Relaxed structures from a DFT study of these cases:
- a 2-atom Cu cluster on β-Si3N4(0001) with 6.0 Si-H and 6.0 NH per nm²
- a single Cu adatom on β-Si3N4(0001) with 6.0 Si-H and 6.0 NH per nm²
- a 3-atom Cu cluster on β-Si3N4(0001) with 6.0 Si-H and 6.0 NH per nm²
- a 4-atom Cu cluster on β-Si3N4(0001) with 6.0 Si-H and 6.0 NH per nm²
- a 5-atom Cu cluster on β-Si3N4(0001) with 6.0 Si-H and 6.0 NH per nm²
- a 6-atom Cu cluster on β-Si3N4(0001) with 6.0 Si-H and 6.0 NH per nm²

They can include metastable forms and reference structures, such as a clean host or a free molecule. Learned potentials proposed many of the starting structures, and made any amorphous part.

A slab (Cu2H36N60Si45), relaxed in PBEsol with the first 60 atoms held:
143
Lattice="13.1581 0 0 -6.5791 11.3953 0 0 0 26.7" pbc="T T F"
H 10.907 0.976 2
H 6.859 1.36 2
H 1.971 1.461 2
H 4.328 4.775 2
H 0.28 5.159 2
H 8.55 5.26 2
H -2.251 8.573 2
H 6.859 8.957 2
H 1.971 9.058 2
H 4.547 1.866 2.36
H -0.658 2.726 2.36
H 9.269 3.005 2.36
H -2.032 5.664 2.36
H 5.922 6.525 2.36
H 2.69 6.803 2.36
H 4.547 9.463 2.36
H -0.657 10.323 2.36
H -3.889 10.601 2.36
N 8.772 0 3.197
Si 10.487 0.212 3.197
Si 7.731 1.379 3.197
Si 1.52 2.207 3.197
N -0.204 2.392 3.197
N 4.609 2.426 3.197
N 8.752 2.779 3.197
N 2.193 3.798 3.197
Si 3.908 4.011 3.197
Si 1.152 5.177 3.197
Si 8.099 6.006 3.197
N -1.97 6.225 3.197
N 6.376 6.19 3.197
N 2.173 6.577 3.197
N -4.386 7.597 3.197
Si -2.672 7.809 3.197
Si 7.731 8.975 3.197
Si 1.52 9.804 3.197
N -0.204 9.989 3.197
N 4.609 10.023 3.197
N -4.406 10.375 3.197
N 4.386 0 4.649
N 10.985 1.02 4.649
N 1.97 1.372 4.649
N 6.782 1.406 4.649
Si 5.059 1.591 4.649
Si -1.152 2.42 4.649
Si 9.251 3.586 4.649
N -2.193 3.798 4.649
N 4.406 4.818 4.649
N 0.203 5.205 4.649
N 8.549 5.171 4.649
Si -1.52 5.39 4.649
Si 5.427 6.218 4.649
Si 2.672 7.384 4.649
N 4.386 7.597 4.649
N -2.173 8.617 4.649
N 1.97 8.969 4.649
N 6.782 9.003 4.649
Si 5.059 9.188 4.649
Si -1.152 10.017 4.649
Si -3.908 11.183 4.649
Si 10.485 0.21 6.101
Si 7.732 1.381 6.102
Si 1.515 2.21 6.103
N -0.215 2.397 6.109
N 4.61 2.413 6.109
N 8.759 2.787 6.107
N 2.195 3.802 6.131
Si 3.912 4.005 6.103
Si 1.154 5.186 6.107
Si 8.099 6.004 6.098
N -1.966 6.212 6.111
N 6.368 6.195 6.112
N 2.183 6.586 6.108
N -4.385 7.595 6.119
Si -2.669 7.803 6.099
Si 7.734 8.975 6.1
Si 1.512 9.803 6.105
N -0.219 9.991 6.11
N 4.617 10.018 6.101
N -4.405 10.385 6.111
N 2.19 11.394 6.121
N 10.957 1.031 7.542
N 1.982 1.386 7.546
N 6.78 1.39 7.542
N 8.576 5.178 7.537
N -2.202 8.628 7.541
N 1.977 8.979 7.547
N 6.777 8.956 7.541
Si 5.061 1.59 7.58
Si -1.152 2.405 7.582
Si 9.25 3.58 7.579
N 4.405 4.816 7.555
N 0.21 5.2 7.555
Si -1.511 5.394 7.585
Si 5.414 6.218 7.566
Si 2.658 7.389 7.585
Si 5.054 9.206 7.579
Si -1.152 10.007 7.584
Si -3.924 11.186 7.584
N -2.189 3.796 7.703
N 4.386 7.603 7.662
N -2.201 11.391 7.704
Si 10.473 0.26 9.027
Si 7.685 1.337 9.025
Si 1.562 2.186 9.031
N -0.147 2.354 8.978
N 4.592 2.489 8.972
N 8.685 2.743 8.976
Si 3.873 4.052 9.028
Si 1.121 5.164 9.04
Si 8.182 5.984 9.017
N 6.411 6.121 9.045
N -2.003 6.294 8.973
N 2.16 6.529 8.984
Si -2.696 7.869 9.018
Si 7.664 8.941 9.03
Si 1.573 9.78 9.04
N -0.144 9.96 8.977
N 4.588 10.09 8.967
N -4.485 10.333 8.979
N 8.767 0.001 9.189
N 2.178 3.796 9.199
N 8.75 7.599 9.165
H 6.053 5.3 9.564
H 4.535 1.921 9.819
H -0.613 2.674 9.828
H 9.257 2.92 9.804
H -1.965 5.763 9.844
H 2.731 6.775 9.817
H 4.477 9.478 9.816
H -0.606 10.289 9.826
H -4.006 10.599 9.84
H 10.95 1.078 10.181
H 2.022 1.366 10.191
H 6.743 1.36 10.183
H 4.389 4.847 10.189
H 0.175 5.183 10.195
H 8.576 5.152 10.186
H -2.233 8.663 10.192
H 2.048 8.961 10.204
Cu 5.718 7.556 10.25
H 6.713 8.972 10.256
Cu 3.961 8.039 11.564

A slab (Cu2H36N60Si45), relaxed in rev-vdW-DF2 with the first 60 atoms held:
143
Lattice="13.1581 0 0 -6.5791 11.3953 0 0 0 26.7" pbc="T T F"
H 10.907 0.976 2
H 6.859 1.36 2
H 1.971 1.461 2
H 4.328 4.775 2
H 0.28 5.159 2
H 8.55 5.26 2
H -2.251 8.573 2
H 6.859 8.957 2
H 1.971 9.058 2
H 4.547 1.866 2.36
H -0.658 2.726 2.36
H 9.269 3.005 2.36
H -2.032 5.664 2.36
H 5.922 6.525 2.36
H 2.69 6.803 2.36
H 4.547 9.463 2.36
H -0.657 10.323 2.36
H -3.889 10.601 2.36
N 8.772 0 3.197
Si 10.487 0.212 3.197
Si 7.731 1.379 3.197
Si 1.52 2.207 3.197
N -0.204 2.392 3.197
N 4.609 2.426 3.197
N 8.752 2.779 3.197
N 2.193 3.798 3.197
Si 3.908 4.011 3.197
Si 1.152 5.177 3.197
Si 8.099 6.006 3.197
N -1.97 6.225 3.197
N 6.376 6.19 3.197
N 2.173 6.577 3.197
N -4.386 7.597 3.197
Si -2.672 7.809 3.197
Si 7.731 8.975 3.197
Si 1.52 9.804 3.197
N -0.204 9.989 3.197
N 4.609 10.023 3.197
N -4.406 10.375 3.197
N 4.386 0 4.649
N 10.985 1.02 4.649
N 1.97 1.372 4.649
N 6.782 1.406 4.649
Si 5.059 1.591 4.649
Si -1.152 2.42 4.649
Si 9.251 3.586 4.649
N -2.193 3.798 4.649
N 4.406 4.818 4.649
N 0.203 5.205 4.649
N 8.549 5.171 4.649
Si -1.52 5.39 4.649
Si 5.427 6.218 4.649
Si 2.672 7.384 4.649
N 4.386 7.597 4.649
N -2.173 8.617 4.649
N 1.97 8.969 4.649
N 6.782 9.003 4.649
Si 5.059 9.188 4.649
Si -1.152 10.017 4.649
Si -3.908 11.183 4.649
Si 10.489 0.207 6.109
Si 7.733 1.382 6.108
Si 1.512 2.209 6.109
N -0.218 2.394 6.115
N 4.614 2.414 6.113
N 8.759 2.79 6.113
N 2.193 3.803 6.132
Si 3.912 4.006 6.11
Si 1.152 5.189 6.113
Si 8.098 6.003 6.104
N -1.964 6.211 6.116
N 6.365 6.191 6.117
N 2.185 6.589 6.115
N -4.385 7.595 6.121
Si -2.667 7.804 6.106
Si 7.732 8.978 6.109
Si 1.513 9.8 6.111
N -0.219 9.989 6.114
N 4.621 10.014 6.112
N -4.406 10.389 6.116
N 2.191 11.393 6.124
N 10.957 1.021 7.559
N 1.978 1.392 7.56
N 6.788 1.393 7.557
Si 5.069 1.594 7.588
Si -1.156 2.4 7.592
Si 9.246 3.586 7.588
N 4.397 4.811 7.571
N 0.212 5.202 7.568
N 8.578 5.186 7.551
Si -1.51 5.395 7.594
Si 5.415 6.209 7.579
Si 2.659 7.392 7.597
N -2.203 8.625 7.554
N 1.978 8.982 7.561
N 6.786 8.954 7.563
Si 5.064 9.201 7.593
Si -1.155 10.006 7.589
Si -3.92 11.196 7.588
N 4.382 0.001 7.697
N -2.19 3.796 7.706
N 4.391 7.598 7.678
Si 7.689 1.341 9.048
N -0.158 2.349 8.995
N 4.599 2.487 8.988
N 8.684 2.752 8.993
Si 8.19 5.995 9.038
N -2.002 6.292 8.987
N 2.153 6.536 9.001
Si -2.693 7.87 9.04
N -0.153 9.963 8.988
N 4.601 10.08 8.992
N -4.466 10.352 8.992
Si 10.48 0.25 9.053
Si 1.551 2.182 9.052
Si 3.867 4.046 9.051
Si 1.115 5.168 9.06
N 6.412 6.071 9.063
Si 7.675 8.97 9.058
Si 1.563 9.779 9.059
N 2.169 3.795 9.205
N 8.748 7.611 9.178
N 2.19 11.394 9.2
H 6.148 5.162 9.475
H 4.558 1.92 9.836
H -0.628 2.656 9.847
H 9.238 2.952 9.827
H 2.7 6.78 9.842
H 4.527 9.49 9.843
H -0.622 10.268 9.842
H -1.962 5.76 9.857
H -3.995 10.631 9.853
H 10.948 1.06 10.21
H 2.01 1.378 10.216
H 6.758 1.362 10.208
H 4.367 4.826 10.218
H 0.181 5.186 10.219
H 8.595 5.172 10.204
H -2.232 8.654 10.215
H 6.736 8.944 10.232
H 2.002 8.97 10.225
Cu 5.547 7.258 10.429
Cu 4.061 8.042 11.922

A slab (Cu3H36N60Si45, net moment 1 μB), relaxed in r2SCAN+rVV10 with the first 60 atoms held:
144
Lattice="13.1581 0 0 -6.5791 11.3953 0 0 0 26.7" pbc="T T F"
H 10.907 0.976 2
H 6.859 1.36 2
H 1.971 1.461 2
H 4.328 4.775 2
H 0.28 5.159 2
H 8.55 5.26 2
H -2.251 8.573 2
H 6.859 8.957 2
H 1.971 9.058 2
H 4.547 1.866 2.36
H -0.658 2.726 2.36
H 9.269 3.005 2.36
H -2.032 5.664 2.36
H 5.922 6.525 2.36
H 2.69 6.803 2.36
H 4.547 9.463 2.36
H -0.657 10.323 2.36
H -3.889 10.601 2.36
N 8.772 0 3.197
Si 10.487 0.212 3.197
Si 7.731 1.379 3.197
Si 1.52 2.207 3.197
N -0.204 2.392 3.197
N 4.609 2.426 3.197
N 8.752 2.779 3.197
N 2.193 3.798 3.197
Si 3.908 4.011 3.197
Si 1.152 5.177 3.197
Si 8.099 6.006 3.197
N -1.97 6.225 3.197
N 6.376 6.19 3.197
N 2.173 6.577 3.197
N -4.386 7.597 3.197
Si -2.672 7.809 3.197
Si 7.731 8.975 3.197
Si 1.52 9.804 3.197
N -0.204 9.989 3.197
N 4.609 10.023 3.197
N -4.406 10.375 3.197
N 4.386 0 4.649
N 10.985 1.02 4.649
N 1.97 1.372 4.649
N 6.782 1.406 4.649
Si 5.059 1.591 4.649
Si -1.152 2.42 4.649
Si 9.251 3.586 4.649
N -2.193 3.798 4.649
N 4.406 4.818 4.649
N 0.203 5.205 4.649
N 8.549 5.171 4.649
Si -1.52 5.39 4.649
Si 5.427 6.218 4.649
Si 2.672 7.384 4.649
N 4.386 7.597 4.649
N -2.173 8.617 4.649
N 1.97 8.969 4.649
N 6.782 9.003 4.649
Si 5.059 9.188 4.649
Si -1.152 10.017 4.649
Si -3.908 11.183 4.649
N 8.772 0.003 6.108
Si 10.487 0.204 6.095
Si 7.738 1.388 6.096
Si 1.508 2.209 6.096
N -0.218 2.394 6.104
N 4.615 2.412 6.102
N 8.761 2.793 6.104
N 2.194 3.795 6.115
Si 3.913 4 6.098
Si 1.161 5.183 6.095
Si 8.087 6.009 6.092
N -1.959 6.218 6.106
N 6.36 6.193 6.104
N 2.183 6.588 6.104
N 8.769 7.598 6.104
Si -2.675 7.801 6.092
Si 7.734 8.98 6.091
Si 1.512 9.809 6.095
N -0.216 9.984 6.099
N 4.615 10.011 6.102
N -4.396 10.384 6.108
N 10.963 1.025 7.533
N 1.97 1.383 7.546
N 6.792 1.389 7.535
N 4.39 4.817 7.539
N 0.215 5.185 7.535
N 8.57 5.194 7.529
N -2.219 8.641 7.532
N 1.987 8.992 7.533
N 6.781 8.969 7.526
Si 5.078 1.595 7.572
Si -1.163 2.409 7.567
Si 9.243 3.602 7.569
Si -1.498 5.391 7.568
Si 5.417 6.205 7.57
Si 2.659 7.403 7.569
Si 5.066 9.187 7.566
Si -1.15 10.006 7.565
Si -3.902 11.206 7.558
N -2.192 3.803 7.679
N 4.382 7.596 7.681
N -2.19 11.393 7.653
N 6.445 6.179 8.949
N -0.146 9.961 8.948
Si 10.471 0.258 9.008
Si 7.697 1.353 9.015
Si 1.562 2.227 9.011
N -0.145 2.368 8.95
N 4.587 2.475 8.954
N 8.698 2.748 8.952
Si 3.908 4.043 9.016
Si 1.122 5.16 9.012
Si 8.149 6 9
N -1.96 6.3 8.955
N 2.112 6.554 8.955
Si -2.668 7.855 9.004
Si 7.682 8.912 9
Si 1.555 9.797 9.01
N 4.616 10.096 8.953
N -4.499 10.388 9.021
N -4.372 7.609 9.125
N 8.771 0.003 9.153
N 2.198 3.815 9.158
H -5.084 11.075 9.503
H 4.53 1.89 9.795
H -0.606 2.671 9.8
H 9.186 2.995 9.803
H -1.963 5.767 9.815
H 5.976 6.405 9.817
H 2.595 6.809 9.807
H 4.537 9.536 9.792
H -0.606 10.337 9.787
H 10.945 1.046 10.166
H 1.987 1.411 10.173
H 6.774 1.355 10.181
H 4.381 4.833 10.173
H 0.206 5.165 10.172
H 8.598 5.222 10.172
H -2.21 8.668 10.192
H 2.015 8.998 10.166
H 6.781 8.974 10.163
Cu -3.098 10.259 10.458
Cu 4.978 0.2 11.603
Cu -3.103 10.225 12.756

A slab (Cu3H36N60Si45, net moment 1 μB), relaxed in r2SCAN+rVV10 with the first 60 atoms held:
144
Lattice="13.1581 0 0 -6.5791 11.3953 0 0 0 26.7" pbc="T T F"
H 10.907 0.976 2
H 6.859 1.36 2
H 1.971 1.461 2
H 4.328 4.775 2
H 0.28 5.159 2
H 8.55 5.26 2
H -2.251 8.573 2
H 6.859 8.957 2
H 1.971 9.058 2
H 4.547 1.866 2.36
H -0.658 2.726 2.36
H 9.269 3.005 2.36
H -2.032 5.664 2.36
H 5.922 6.525 2.36
H 2.69 6.803 2.36
H 4.547 9.463 2.36
H -0.657 10.323 2.36
H -3.889 10.601 2.36
N 8.772 0 3.197
Si 10.487 0.212 3.197
Si 7.731 1.379 3.197
Si 1.52 2.207 3.197
N -0.204 2.392 3.197
N 4.609 2.426 3.197
N 8.752 2.779 3.197
N 2.193 3.798 3.197
Si 3.908 4.011 3.197
Si 1.152 5.177 3.197
Si 8.099 6.006 3.197
N -1.97 6.225 3.197
N 6.376 6.19 3.197
N 2.173 6.577 3.197
N -4.386 7.597 3.197
Si -2.672 7.809 3.197
Si 7.731 8.975 3.197
Si 1.52 9.804 3.197
N -0.204 9.989 3.197
N 4.609 10.023 3.197
N -4.406 10.375 3.197
N 4.386 0 4.649
N 10.985 1.02 4.649
N 1.97 1.372 4.649
N 6.782 1.406 4.649
Si 5.059 1.591 4.649
Si -1.152 2.42 4.649
Si 9.251 3.586 4.649
N -2.193 3.798 4.649
N 4.406 4.818 4.649
N 0.203 5.205 4.649
N 8.549 5.171 4.649
Si -1.52 5.39 4.649
Si 5.427 6.218 4.649
Si 2.672 7.384 4.649
N 4.386 7.597 4.649
N -2.173 8.617 4.649
N 1.97 8.969 4.649
N 6.782 9.003 4.649
Si 5.059 9.188 4.649
Si -1.152 10.017 4.649
Si -3.908 11.183 4.649
N 8.774 0.002 6.108
Si 10.49 0.203 6.095
Si 7.739 1.383 6.095
Si 1.507 2.21 6.095
N -0.221 2.399 6.106
N 4.614 2.412 6.104
N 8.758 2.792 6.104
N 2.19 3.799 6.114
Si 3.908 3.998 6.094
Si 1.161 5.186 6.091
Si 8.088 6.011 6.093
N -1.964 6.211 6.103
N 6.361 6.19 6.105
N 2.181 6.589 6.104
N -4.385 7.597 6.113
Si -2.669 7.8 6.092
Si 7.739 8.982 6.093
Si 1.512 9.81 6.093
N -0.216 9.99 6.104
N 4.619 10.013 6.102
N -4.396 10.385 6.102
N 10.961 1.027 7.532
N 1.98 1.385 7.532
N 6.792 1.379 7.531
N 4.379 4.82 7.531
N 0.21 5.197 7.536
N 8.566 5.194 7.536
N -2.183 8.609 7.532
N 1.994 8.993 7.526
N 6.791 8.978 7.53
Si 5.078 1.584 7.568
Si -1.163 2.408 7.573
Si 9.234 3.598 7.57
Si -1.502 5.385 7.559
Si 5.41 6.204 7.565
Si 2.666 7.407 7.565
Si 5.076 9.19 7.567
Si -1.154 10.001 7.573
Si -3.914 11.195 7.567
N 10.959 3.806 7.689
N 4.386 7.599 7.673
N -2.193 11.39 7.676
N 2.12 6.543 8.948
N 4.61 10.093 8.949
N -4.456 10.327 8.947
Si 10.476 0.257 9.009
Si 7.697 1.343 9.011
Si 1.56 2.191 9.007
N -0.144 2.376 8.953
N 4.612 2.486 8.95
N 8.69 2.743 8.953
Si 3.909 4.046 9.009
Si 1.149 5.138 8.992
Si 8.111 5.988 9.007
N 6.414 6.154 8.956
N -1.979 6.28 8.998
Si -2.713 7.882 9.007
Si 7.693 8.943 9.006
Si 1.57 9.791 9.009
N -0.136 9.945 8.952
N 8.775 0.001 9.146
N 2.204 3.791 9.136
N 8.758 7.584 9.143
H -2.494 5.646 9.614
H 4.608 1.947 9.807
H -0.6 2.68 9.804
H 9.181 2.985 9.804
H 5.952 6.448 9.806
H 2.51 6.855 9.829
H 4.567 9.543 9.798
H -0.606 10.079 9.839
H -3.967 10.575 9.798
H -2.255 8.7 10.141
H 10.946 1.045 10.166
H 2.004 1.395 10.168
H 6.784 1.358 10.17
H 4.37 4.827 10.174
H 0.257 5.019 10.231
H 8.59 5.194 10.161
H 2.026 8.989 10.162
H 6.782 8.954 10.169
Cu -0.579 6.428 10.516
Cu 0.12 7.815 12.197
Cu -1.563 6.261 12.604

A slab (Cu3H36N60Si45, net moment 1 μB), relaxed in r2SCAN+rVV10 with the first 60 atoms held:
144
Lattice="13.1581 0 0 -6.5791 11.3953 0 0 0 26.7" pbc="T T F"
H 10.907 0.976 2
H 6.859 1.36 2
H 1.971 1.461 2
H 4.328 4.775 2
H 0.28 5.159 2
H 8.55 5.26 2
H -2.251 8.573 2
H 6.859 8.957 2
H 1.971 9.058 2
H 4.547 1.866 2.36
H -0.658 2.726 2.36
H 9.269 3.005 2.36
H -2.032 5.664 2.36
H 5.922 6.525 2.36
H 2.69 6.803 2.36
H 4.547 9.463 2.36
H -0.657 10.323 2.36
H -3.889 10.601 2.36
N 8.772 0 3.197
Si 10.487 0.212 3.197
Si 7.731 1.379 3.197
Si 1.52 2.207 3.197
N -0.204 2.392 3.197
N 4.609 2.426 3.197
N 8.752 2.779 3.197
N 2.193 3.798 3.197
Si 3.908 4.011 3.197
Si 1.152 5.177 3.197
Si 8.099 6.006 3.197
N -1.97 6.225 3.197
N 6.376 6.19 3.197
N 2.173 6.577 3.197
N -4.386 7.597 3.197
Si -2.672 7.809 3.197
Si 7.731 8.975 3.197
Si 1.52 9.804 3.197
N -0.204 9.989 3.197
N 4.609 10.023 3.197
N -4.406 10.375 3.197
N 4.386 0 4.649
N 10.985 1.02 4.649
N 1.97 1.372 4.649
N 6.782 1.406 4.649
Si 5.059 1.591 4.649
Si -1.152 2.42 4.649
Si 9.251 3.586 4.649
N -2.193 3.798 4.649
N 4.406 4.818 4.649
N 0.203 5.205 4.649
N 8.549 5.171 4.649
Si -1.52 5.39 4.649
Si 5.427 6.218 4.649
Si 2.672 7.384 4.649
N 4.386 7.597 4.649
N -2.173 8.617 4.649
N 1.97 8.969 4.649
N 6.782 9.003 4.649
Si 5.059 9.188 4.649
Si -1.152 10.017 4.649
Si -3.908 11.183 4.649
Si 10.492 0.199 6.096
Si 7.742 1.384 6.094
Si 1.508 2.213 6.094
N -0.218 2.399 6.105
N 4.616 2.415 6.104
N 8.762 2.79 6.104
N 2.19 3.802 6.111
Si 3.908 4 6.094
Si 1.159 5.187 6.094
Si 8.09 6.009 6.096
N -1.962 6.213 6.104
N 6.363 6.184 6.1
N 2.184 6.589 6.1
N 8.77 7.596 6.108
Si -2.673 7.798 6.093
Si 7.738 8.982 6.096
Si 1.505 9.808 6.096
N -0.22 9.989 6.104
N 4.613 10.006 6.104
N -4.402 10.39 6.103
N 2.195 11.391 6.112
N 10.972 1.015 7.537
N 1.982 1.396 7.533
N 6.792 1.381 7.53
N 4.382 4.818 7.537
N 0.219 5.22 7.543
N 8.557 5.189 7.537
Si 2.681 7.409 7.547
N -2.202 8.617 7.531
N 1.955 8.969 7.549
N 6.793 8.985 7.534
Si 5.079 1.581 7.562
Si -1.163 2.405 7.571
Si 9.242 3.603 7.57
Si -1.506 5.395 7.574
Si 5.428 6.199 7.567
Si 5.081 9.187 7.572
Si -1.176 10.002 7.56
Si -3.923 11.2 7.568
N 4.378 0 7.667
N -2.191 3.802 7.68
N 4.392 7.591 7.658
N 8.699 2.738 8.95
N -0.167 9.969 8.946
Si 10.479 0.236 9.009
Si 7.703 1.345 9.004
Si 1.563 2.203 9.007
N -0.14 2.382 8.952
N 4.615 2.471 8.956
Si 3.92 4.027 9.008
Si 1.119 5.134 9.017
Si 8.131 5.998 9.014
N 6.426 6.168 8.957
N -1.973 6.297 8.957
N 2.196 6.539 9.001
Si -2.692 7.854 9.01
Si 7.695 8.949 9.017
Si 1.53 9.797 9.026
N 4.593 10.067 8.956
N -4.463 10.343 8.952
N 2.208 3.807 9.148
N 2.192 11.387 9.131
N 8.767 7.598 9.154
H 3.059 6.293 9.501
H 4.594 1.923 9.805
H -0.606 2.648 9.81
H 9.174 2.995 9.805
H -2.013 5.749 9.807
H 5.966 6.53 9.792
H 4.518 9.49 9.795
H -0.642 10.19 9.812
H -3.98 10.597 9.804
H 10.94 1.028 10.17
H 2.008 1.41 10.173
H 6.794 1.355 10.171
H 4.37 4.842 10.162
H 0.201 5.179 10.167
H 8.585 5.194 10.17
H -2.219 8.644 10.168
H 6.778 8.965 10.174
Cu 2.04 7.921 10.469
H 1.81 9.415 10.592
Cu 4.015 7.495 11.725
Cu 1.944 6.971 12.577

A slab (Cu3H36N60Si45, net moment 1 μB), relaxed in r2SCAN+rVV10 with the first 60 atoms held:
144
Lattice="13.1581 0 0 -6.5791 11.3953 0 0 0 26.7" pbc="T T F"
H 10.907 0.976 2
H 6.859 1.36 2
H 1.971 1.461 2
H 4.328 4.775 2
H 0.28 5.159 2
H 8.55 5.26 2
H -2.251 8.573 2
H 6.859 8.957 2
H 1.971 9.058 2
H 4.547 1.866 2.36
H -0.658 2.726 2.36
H 9.269 3.005 2.36
H -2.032 5.664 2.36
H 5.922 6.525 2.36
H 2.69 6.803 2.36
H 4.547 9.463 2.36
H -0.657 10.323 2.36
H -3.889 10.601 2.36
N 8.772 0 3.197
Si 10.487 0.212 3.197
Si 7.731 1.379 3.197
Si 1.52 2.207 3.197
N -0.204 2.392 3.197
N 4.609 2.426 3.197
N 8.752 2.779 3.197
N 2.193 3.798 3.197
Si 3.908 4.011 3.197
Si 1.152 5.177 3.197
Si 8.099 6.006 3.197
N -1.97 6.225 3.197
N 6.376 6.19 3.197
N 2.173 6.577 3.197
N -4.386 7.597 3.197
Si -2.672 7.809 3.197
Si 7.731 8.975 3.197
Si 1.52 9.804 3.197
N -0.204 9.989 3.197
N 4.609 10.023 3.197
N -4.406 10.375 3.197
N 4.386 0 4.649
N 10.985 1.02 4.649
N 1.97 1.372 4.649
N 6.782 1.406 4.649
Si 5.059 1.591 4.649
Si -1.152 2.42 4.649
Si 9.251 3.586 4.649
N -2.193 3.798 4.649
N 4.406 4.818 4.649
N 0.203 5.205 4.649
N 8.549 5.171 4.649
Si -1.52 5.39 4.649
Si 5.427 6.218 4.649
Si 2.672 7.384 4.649
N 4.386 7.597 4.649
N -2.173 8.617 4.649
N 1.97 8.969 4.649
N 6.782 9.003 4.649
Si 5.059 9.188 4.649
Si -1.152 10.017 4.649
Si -3.908 11.183 4.649
N 8.771 0.002 6.115
Si 10.488 0.202 6.095
Si 7.738 1.384 6.095
Si 1.51 2.21 6.095
N -0.22 2.391 6.106
N 4.621 2.417 6.098
N 8.757 2.792 6.107
N 2.192 3.797 6.111
Si 3.909 4.002 6.094
Si 1.161 5.183 6.095
Si 8.088 6.011 6.094
N -1.964 6.212 6.105
N 6.362 6.192 6.103
N 2.181 6.588 6.102
N -4.387 7.598 6.111
Si -2.671 7.8 6.094
Si 7.738 8.985 6.096
Si 1.511 9.806 6.093
N -0.216 9.988 6.099
N 4.619 10.013 6.104
N -4.399 10.389 6.102
N 10.958 1.023 7.537
N 1.982 1.388 7.536
N 6.79 1.383 7.547
N 4.374 4.834 7.526
N 0.212 5.183 7.534
N 8.561 5.191 7.536
N -2.201 8.622 7.535
N 2.006 8.99 7.524
N 6.792 8.988 7.536
Si 5.066 1.595 7.567
Si -1.162 2.404 7.57
Si 9.242 3.606 7.567
Si -1.501 5.391 7.57
Si 5.418 6.206 7.567
Si 2.67 7.397 7.565
Si 5.077 9.189 7.569
Si -1.157 10.002 7.564
Si -3.913 11.194 7.569
N 4.388 0.001 7.668
N -2.194 3.799 7.687
N 4.39 7.599 7.681
N 4.601 2.511 8.928
N 2.118 6.543 8.949
N -0.13 9.932 8.925
Si 10.48 0.253 9.014
Si 7.725 1.339 8.99
Si 1.559 2.203 9.002
N -0.147 2.358 8.958
N 8.697 2.742 8.957
Si 3.894 4.064 9.004
Si 1.12 5.151 9.011
Si 8.135 5.994 9.011
N 6.432 6.157 8.953
N -1.973 6.294 8.956
Si -2.694 7.847 9
Si 7.7 8.953 9.012
Si 1.566 9.777 9.003
N 4.605 10.089 8.955
N -4.452 10.337 8.952
N 2.189 3.8 9.16
N 8.767 7.597 9.162
N 2.192 11.391 9.169
H 4.491 1.948 9.79
H -0.599 2.68 9.803
H 9.206 2.972 9.8
H -2.016 5.744 9.804
H 5.97 6.456 9.802
H 2.604 6.792 9.801
H 4.562 9.535 9.801
H -0.595 10.147 9.826
H -3.89 10.547 9.782
H 10.944 1.043 10.175
H 2.029 1.394 10.204
H 4.358 4.856 10.162
H 0.201 5.167 10.17
H 8.585 5.192 10.17
H -2.228 8.649 10.211
H 2.019 8.986 10.165
H 6.783 8.963 10.173
H 6.847 1.488 10.258
Cu 5.713 0.595 11.048
Cu 3.444 0.806 11.357
Cu -2.022 10.072 11.453
